Relaxed crystal structures

PbSc4Hf2O12 (P-1), relaxed in r2SCAN:
{"group": "P-1", "cell": {"a": 6.216, "b": 6.139, "c": 6.211, "alpha": 99.58, "beta": 100.22, "gamma": 99.63}, "sites": [["Pb", "1a", 0, 0, 0], ["Hf", "2i", 0.1422, 0.3153, 0.6078], ["Sc", "2i", 0.6002, 0.139, 0.3149], ["Sc", "2i", 0.3224, 0.6051, 0.1417], ["O", "2i", 0.3256, 0.934, 0.0931], ["O", "2i", 0.097, 0.3275, 0.9299], ["O", "2i", 0.9336, 0.085, 0.3312], ["O", "2i", 0.4167, 0.5759, 0.8163], ["O", "2i", 0.8271, 0.4341, 0.5841], ["O", "2i", 0.5854, 0.8187, 0.4307]]}

Pb3Sc4O12 (P-1), relaxed in r2SCAN:
{"group": "P-1", "cell": {"a": 6.32, "b": 6.322, "c": 6.222, "alpha": 99.87, "beta": 99.07, "gamma": 99.61}, "sites": [["Pb", "1a", 0, 0, 0], ["Pb", "2i", 0.1424, 0.3177, 0.6043], ["Sc", "2i", 0.5939, 0.1361, 0.3048], ["Sc", "2i", 0.3268, 0.6097, 0.1377], ["O", "2i", 0.3233, 0.933, 0.0902], ["O", "2i", 0.1012, 0.3268, 0.9441], ["O", "2i", 0.9267, 0.0951, 0.3238], ["O", "2i", 0.4315, 0.5845, 0.8197], ["O", "2i", 0.8181, 0.4193, 0.5875], ["O", "2i", 0.5779, 0.8243, 0.4225]]}

Pb2Sc4TiO12 (P-1), relaxed in r2SCAN:
{"group": "P-1", "cell": {"a": 6.112, "b": 6.24, "c": 6.13, "alpha": 99.88, "beta": 98.38, "gamma": 98.54}, "sites": [["Ti", "1a", 0, 0, 0], ["Pb", "2i", 0.1428, 0.3122, 0.6075], ["Sc", "2i", 0.6021, 0.1318, 0.2909], ["Sc", "2i", 0.3082, 0.6145, 0.1295], ["O", "2i", 0.3094, 0.9476, 0.0789], ["O", "2i", 0.0855, 0.3101, 0.9563], ["O", "2i", 0.9484, 0.0902, 0.3059], ["O", "2i", 0.4289, 0.5812, 0.8214], ["O", "2i", 0.8171, 0.4079, 0.5778], ["O", "2i", 0.5713, 0.8279, 0.4125]]}

Pb2Sc4GeO12 (P-1), no spin, relaxed in r2SCAN:
{"group": "P-1", "cell": {"a": 6.1, "b": 6.178, "c": 6.105, "alpha": 99.59, "beta": 98.43, "gamma": 98.53}, "sites": [["Ge", "1a", 0, 0, 0], ["Pb", "2i", 0.1392, 0.3043, 0.6098], ["Sc", "2i", 0.6001, 0.1324, 0.2887], ["Sc", "2i", 0.3062, 0.6133, 0.1306], ["O", "2i", 0.3038, 0.9529, 0.076], ["O", "2i", 0.0789, 0.3059, 0.9644], ["O", "2i", 0.9494, 0.079, 0.3001], ["O", "2i", 0.4252, 0.5785, 0.8226], ["O", "2i", 0.8178, 0.4038, 0.574], ["O", "2i", 0.5694, 0.8265, 0.4114]]}

PbSc4Hf2O12 (P1), relaxed in r2SCAN:
{"group": "P1", "cell": {"a": 6.151, "b": 6.218, "c": 6.143, "alpha": 99.95, "beta": 99.04, "gamma": 99.45}, "sites": [["Sc", "1a", 0, 0, 0], ["Pb", "1a", 0.1465, 0.3174, 0.6151], ["Hf", "1a", 0.6148, 0.1503, 0.3027], ["Hf", "1a", 0.3122, 0.6281, 0.1483], ["Sc", "1a", 0.8707, 0.7068, 0.4034], ["Sc", "1a", 0.404, 0.8776, 0.7017], ["Sc", "1a", 0.7007, 0.4102, 0.8799], ["O", "1a", 0.3247, 0.9524, 0.1064], ["O", "1a", 0.1066, 0.3292, 0.9579], ["O", "1a", 0.9367, 0.0889, 0.3263], ["O", "1a", 0.6802, 0.0851, 0.9428], ["O", "1a", 0.9391, 0.6813, 0.0765], ["O", "1a", 0.0724, 0.9144, 0.6858], ["O", "1a", 0.4446, 0.6044, 0.8433], ["O", "1a", 0.8239, 0.4273, 0.5814], ["O", "1a", 0.5824, 0.8394, 0.4221], ["O", "1a", 0.5721, 0.4379, 0.1959], ["O", "1a", 0.1936, 0.5874, 0.4301], ["O", "1a", 0.4385, 0.192, 0.5817]]}

Pb2Sc4HfO12 (P1), relaxed in r2SCAN:
{"group": "P1", "cell": {"a": 6.292, "b": 6.257, "c": 6.171, "alpha": 99.77, "beta": 99.32, "gamma": 100.16}, "sites": [["Pb", "1a", 0, 0, 0], ["Pb", "1a", 0.1503, 0.33, 0.6156], ["Hf", "1a", 0.6098, 0.1456, 0.3137], ["Sc", "1a", 0.3346, 0.6182, 0.1567], ["Sc", "1a", 0.8636, 0.6923, 0.4035], ["Sc", "1a", 0.4047, 0.8678, 0.6916], ["Sc", "1a", 0.6874, 0.4063, 0.8753], ["O", "1a", 0.3257, 0.9456, 0.1165], ["O", "1a", 0.0954, 0.3357, 0.9526], ["O", "1a", 0.9349, 0.0975, 0.3337], ["O", "1a", 0.6716, 0.0772, 0.942], ["O", "1a", 0.8978, 0.6829, 0.0731], ["O", "1a", 0.0765, 0.908, 0.6817], ["O", "1a", 0.438, 0.5946, 0.8335], ["O", "1a", 0.819, 0.4226, 0.5846], ["O", "1a", 0.5941, 0.8381, 0.4359], ["O", "1a", 0.575, 0.4248, 0.196], ["O", "1a", 0.1857, 0.5898, 0.4223], ["O", "1a", 0.4318, 0.1857, 0.5805]]}

Pb2Sc4HfO12 (P-1), relaxed in r2SCAN:
{"group": "P-1", "cell": {"a": 6.216, "b": 6.296, "c": 6.193, "alpha": 99.94, "beta": 98.77, "gamma": 99.2}, "sites": [["Hf", "1a", 0, 0, 0], ["Pb", "2i", 0.1428, 0.3185, 0.6065], ["Sc", "2i", 0.5983, 0.1334, 0.3014], ["Sc", "2i", 0.32, 0.6127, 0.1333], ["O", "2i", 0.3166, 0.9401, 0.0894], ["O", "2i", 0.0989, 0.3177, 0.9505], ["O", "2i", 0.9383, 0.0984, 0.3157], ["O", "2i", 0.4299, 0.5838, 0.8195], ["O", "2i", 0.8176, 0.4148, 0.5855], ["O", "2i", 0.5765, 0.8261, 0.4181]]}
